Relaxed structures: P21/c Ag2SiS3(10-1) on Fd-3m Ge(111)

1 cell of Ag2SiS3(10-1) on 6 of Ge(111), with [010] along [1-21]; the film is strained by +4.8% and +4.0% in the plane and −4.4% along its normal. The learned potential PET-MAD placed the film on the substrate, for up to three pairs of terminations. DFT then relaxed up to 6 Å on each side of the interface, with the rest of the substrate held and the rest of the film rigid, and the same atoms of each slab alone.

The interface (24 Ag, 84 Ge, 6 H, 36 S and 12 Si atoms), relaxed in r2SCAN+rVV10:
162
Lattice="0 6.9296 0 -12.0024 0 0 0 0 56" pbc="T T F"
H -9.992 1.156 6.633
H -5.991 1.156 6.633
H -1.99 1.156 6.633
H -11.992 4.621 6.633
H -7.991 4.621 6.633
H -3.99 4.621 6.633
Ge -9.993 1.157 8.174
Ge -5.992 1.157 8.174
Ge -1.992 1.157 8.174
Ge -11.994 4.622 8.174
Ge -7.993 4.622 8.174
Ge -3.992 4.622 8.174
Ge -11.994 2.312 8.954
Ge -7.994 2.312 8.954
Ge -3.993 2.312 8.954
Ge -9.994 5.776 8.954
Ge -5.993 5.776 8.954
Ge -1.992 5.776 8.954
Ge -11.995 2.311 11.399
Ge -7.994 2.311 11.399
Ge -3.993 2.311 11.399
Ge -9.994 5.775 11.399
Ge -5.994 5.775 11.399
Ge -1.993 5.775 11.399
Ge -11.995 0.001 12.221
Ge -7.995 0.001 12.221
Ge -3.994 0.001 12.221
Ge -9.995 3.465 12.221
Ge -5.994 3.465 12.221
Ge -1.994 3.465 12.221
Ge -8.002 0 14.67
Ge -4.001 0 14.67
Ge 0 0 14.67
Ge -10.002 3.465 14.67
Ge -6.001 3.465 14.67
Ge -2 3.465 14.67
Ge -10.002 1.155 15.486
Ge -6.001 1.155 15.486
Ge -2 1.155 15.486
Ge -8.002 4.62 15.486
Ge -4.001 4.62 15.486
Ge 0 4.62 15.486
Ge -10.002 1.155 17.936
Ge -6.001 1.155 17.936
Ge -2 1.155 17.936
Ge -8.002 4.62 17.936
Ge -4.001 4.62 17.936
Ge 0 4.62 17.936
Ge -8.002 2.31 18.753
Ge -4.001 2.31 18.753
Ge 0 2.31 18.753
Ge -10.002 5.775 18.753
Ge -6.001 5.775 18.753
Ge -2 5.775 18.753
Ge -8.002 2.31 21.203
Ge -4.001 2.31 21.203
Ge 0 2.31 21.203
Ge -10.002 5.775 21.203
Ge -6.001 5.775 21.203
Ge -2 5.775 21.203
Ge -8.002 0 22.02
Ge -4.001 0 22.02
Ge 0 0 22.02
Ge -10.002 3.465 22.02
Ge -6.001 3.465 22.02
Ge -2 3.465 22.02
Ge -2.034 3.465 24.441
Ge -11.996 0.032 24.477
Ge -7.975 0.006 24.488
Ge -6.002 3.445 24.477
Ge -9.968 3.461 24.463
Ge -4.043 6.922 24.476
Ge -2.033 1.155 25.244
Ge -0.005 4.605 25.157
Ge -9.977 1.157 25.326
Ge -7.986 4.622 25.303
Ge -4.011 4.606 25.297
Ge -6.003 1.154 25.393
Ge -0.027 4.598 27.586
Ge -2.166 1.178 27.694
Ge -4.114 4.537 27.748
Ge -9.856 1.167 27.826
Ge -7.916 4.516 27.751
Ge -5.997 1.127 27.88
Ge -0.022 2.22 28.216
Ge -9.993 5.691 28.35
Ge -2.054 5.742 28.331
Ge -6.024 5.735 28.739
Ge -4.056 2.309 28.833
Ge -7.922 2.309 28.86
S -0.443 2.708 30.629
S -1.861 5.978 30.634
S -10.236 5.521 30.666
Ag -5.273 4.903 30.946
Ag -7.718 3.3 31.134
Si -0.179 4.812 31.082
Ag -3.67 2.376 31.308
Si -0.416 2.371 32.83
S -0.22 4.529 33.223
S -4.411 4.741 33.241
S -7.918 4.428 33.34
Ag -9.673 6.169 33.261
S -2.285 1.611 33.389
S -10.65 1.487 33.532
S -6.444 0.726 33.798
Si -6.21 5.524 33.999
Ag -2.259 6.1 34.051
Ag -9.162 2.974 35.028
Ag -3.354 3.251 35.14
Ag -11.109 0.322 35.795
Si -6.387 0.709 35.985
S -6.114 5.473 36.156
S -10.585 4.838 36.294
S -2.149 5.138 36.48
S -4.62 1.659 36.631
S -8.188 1.394 36.826
S -0.633 2.007 36.966
Si -0.397 4.174 37.133
Ag -7.677 3.819 37.319
Ag -3.366 6.785 38.091
Ag -9.542 6.388 38.183
Ag -5.218 2.414 38.952
Si -0.508 2.074 39.131
S -0.267 4.238 39.3
S -4.723 4.846 39.435
S -8.287 4.583 39.632
S -10.758 1.109 39.784
S -2.322 1.411 39.972
S -6.792 0.77 40.107
Si -6.522 5.536 40.281
Ag -1.793 5.931 40.473
Ag -9.507 2.931 41.218
Ag -3.689 3.313 41.337
Ag -11.399 0.322 42.086
Si -6.677 0.709 42.276
S -6.404 5.473 42.447
S -10.875 4.838 42.585
S -2.439 5.138 42.772
S -4.91 1.659 42.922
S -8.478 1.394 43.117
S -0.923 2.007 43.257
Si -0.687 4.174 43.424
Ag -7.966 3.819 43.61
Ag -3.255 0.193 44.054
Ag -9.918 6.388 44.495
Ag -5.757 2.596 45.035
Si -0.691 1.986 45.453
S -0.563 4.181 45.624
S -4.914 4.827 45.786
S -8.407 4.703 45.958
S -11.002 1.033 46.144
S -2.466 1.229 46.322
Ag -2.548 5.58 46.28
S -6.903 0.83 46.431
Si -6.642 5.641 46.7
Ag -9.277 2.655 47.066
Ag -4.157 2.862 47.337
Si -6.877 0.96 48.641
S -6.433 5.729 48.848
S -8.773 1.508 49.34
Ag -7.664 3.691 49.288
S -5.323 2.098 49.381

The strained slab of P21/c Ag2SiS3(10-1) alone (24 Ag, 36 S and 12 Si atoms), relaxed in r2SCAN+rVV10:
72
Lattice="0 6.9296 0 -12.0024 0 0 0 0 33.6" pbc="T T F"
S -1.73 5.522 7.124
Ag -11.363 0.181 7.206
S -10.261 4.915 7.181
S -0.6 2.212 7.665
Si -0.167 4.394 7.867
Ag -2.887 6.315 9.156
Ag -9.763 6.076 9.448
Si -0.391 2.126 9.806
S -0.132 4.257 10.08
Ag -4.516 2.068 10.225
S -4.548 4.646 10.202
S -8.036 4.45 10.366
S -10.625 1.2 10.565
S -2.136 1.325 10.718
S -6.498 0.668 10.886
Si -6.338 5.396 11.056
Ag -1.309 6.002 11.442
Ag -9.143 2.877 11.999
Ag -3.782 3.596 12.461
Ag -11.092 0.275 12.894
Si -6.37 0.662 13.083
S -6.098 5.427 13.255
S -10.568 4.791 13.393
S -2.132 5.091 13.579
S -4.603 1.612 13.73
S -8.172 1.347 13.924
S -0.616 1.96 14.065
Si -0.38 4.127 14.231
Ag -7.66 3.772 14.417
Ag -3.349 6.739 15.19
Ag -9.525 6.341 15.282
Ag -5.201 2.367 16.051
Si -0.492 2.027 16.23
S -0.25 4.191 16.398
S -4.707 4.799 16.534
S -8.27 4.536 16.731
S -10.741 1.063 16.882
S -2.305 1.364 17.071
S -6.775 0.723 17.206
Si -6.505 5.489 17.379
Ag -1.776 5.884 17.572
Ag -9.49 2.884 18.317
Ag -3.672 3.267 18.436
Ag -11.382 0.275 19.185
Si -6.66 0.662 19.375
S -6.387 5.427 19.546
S -10.858 4.791 19.684
S -2.422 5.091 19.87
S -4.893 1.612 20.021
S -8.461 1.347 20.216
S -0.906 1.96 20.356
Si -0.67 4.127 20.523
Ag -7.949 3.772 20.709
Ag -3.238 0.146 21.153
Ag -9.901 6.341 21.593
Ag -5.74 2.55 22.134
Si -0.674 1.939 22.552
S -0.546 4.134 22.723
S -4.897 4.78 22.884
S -8.39 4.657 23.056
S -10.985 0.986 23.242
S -2.449 1.182 23.421
Ag -2.531 5.533 23.379
S -6.886 0.783 23.53
Si -6.625 5.595 23.799
Ag -9.26 2.608 24.164
Ag -4.14 2.816 24.436
Si -6.86 0.913 25.74
S -6.416 5.682 25.946
S -8.756 1.461 26.438
Ag -7.647 3.644 26.386
S -5.306 2.051 26.48
